Relaxed point defects in Hf2N4MgLi2 (P3m1)

Each is one defect in a periodic cell, named by the atoms that it adds and removes. Nearby atoms may have rearranged, and its site needn't be the most stable one. Unless it was free, the lattice is the bulk crystal's, which may come from another functional.

One N vacancy (Hf24Li24Mg12N47), relaxed in r2SCAN:
107
Lattice="0 0 10.9376 9.7454 5.6265 0 -9.7454 5.6265 0" pbc="T T T"
Hf -6.502 5.63 0.036
Hf -3.263 5.648 0.032
Hf 0 5.62 0.036
Hf 3.263 5.648 0.032
Hf 6.502 5.63 0.036
Hf -4.847 8.442 0.032
Hf -1.635 8.417 0.032
Hf 1.635 8.417 0.032
Hf 4.847 8.442 0.032
N -3.24 1.886 1.042
N 3.24 1.886 1.042
N -1.629 4.677 1.042
N 1.629 4.677 1.042
N -1.611 10.317 1.042
N 1.611 10.317 1.042
N -4.875 4.69 1.057
N 4.875 4.69 1.057
N -3.248 7.502 1.069
N 0 7.499 1.057
N 3.248 7.502 1.069
Mg 0 1.876 2.813
Mg -3.235 1.881 3.001
Mg 3.235 1.881 3.001
Mg -8.132 4.698 3.001
Mg -4.876 4.691 3.017
Mg -1.622 4.675 3.001
Mg 1.622 4.675 3.001
Mg 4.876 4.691 3.017
Mg 8.132 4.698 3.001
Mg -3.248 7.502 3.028
Mg 0 7.498 3.017
Mg 3.248 7.502 3.028
N -6.5 3.753 4.162
N -3.247 3.75 4.162
N 0 3.755 4.164
N 3.247 3.75 4.162
N 6.5 3.753 4.162
N -8.117 6.562 4.164
N -4.876 6.565 4.162
N -1.624 6.561 4.162
N 1.624 6.561 4.162
N 4.876 6.565 4.162
N 8.117 6.562 4.164
N 0 9.379 4.162
Hf 0 0.016 5.441
Hf -1.61 2.805 5.441
Hf 1.61 2.805 5.441
Hf -4.865 2.809 5.47
Hf 4.865 2.809 5.47
Hf -6.499 5.628 5.474
Hf -3.241 5.622 5.47
Hf 0 5.624 5.474
Hf 3.241 5.622 5.47
Hf 6.499 5.628 5.474
Hf -1.624 8.448 5.47
Hf 1.624 8.448 5.47
N 0 1.876 6.579
N -8.12 4.689 6.603
N -4.865 4.684 6.599
N -1.623 4.69 6.603
N 1.623 4.69 6.603
N 4.865 4.684 6.599
N 8.12 4.689 6.603
N -6.496 7.501 6.603
N -3.248 7.502 6.585
N 0 7.511 6.599
N 3.248 7.502 6.585
N 6.496 7.501 6.603
Li -1.601 0.951 7.594
Li 1.601 0.951 7.594
Li -6.475 3.738 7.594
Li -3.229 3.74 7.591
Li 0 3.724 7.594
Li 3.229 3.74 7.591
Li 6.475 3.738 7.594
Li -4.851 6.552 7.594
Li -1.625 6.589 7.594
Li 1.625 6.589 7.594
Li 4.851 6.552 7.594
Li 0 9.4 7.591
Li 0 1.876 8.949
Li -8.076 4.678 8.881
Li -4.868 4.686 8.914
Li -1.611 4.733 8.881
Li 1.611 4.733 8.881
Li 4.868 4.686 8.914
Li 8.076 4.678 8.881
Li -6.465 7.468 8.881
Li -3.248 7.502 8.913
Li 0 7.508 8.914
Li 3.248 7.502 8.913
Li 6.465 7.468 8.881
N -1.603 0.95 9.682
N 1.603 0.95 9.682
N -6.483 3.745 9.659
N -3.22 3.735 9.654
N 0 3.727 9.682
N 3.22 3.735 9.654
N 6.483 3.745 9.659
N -4.86 6.555 9.659
N -1.623 6.58 9.659
N 1.623 6.58 9.659
N 4.86 6.555 9.659
N 0 9.41 9.654
Hf -1.721 2.869 10.857
Hf 1.721 2.869 10.857
Hf 0 11.141 10.857
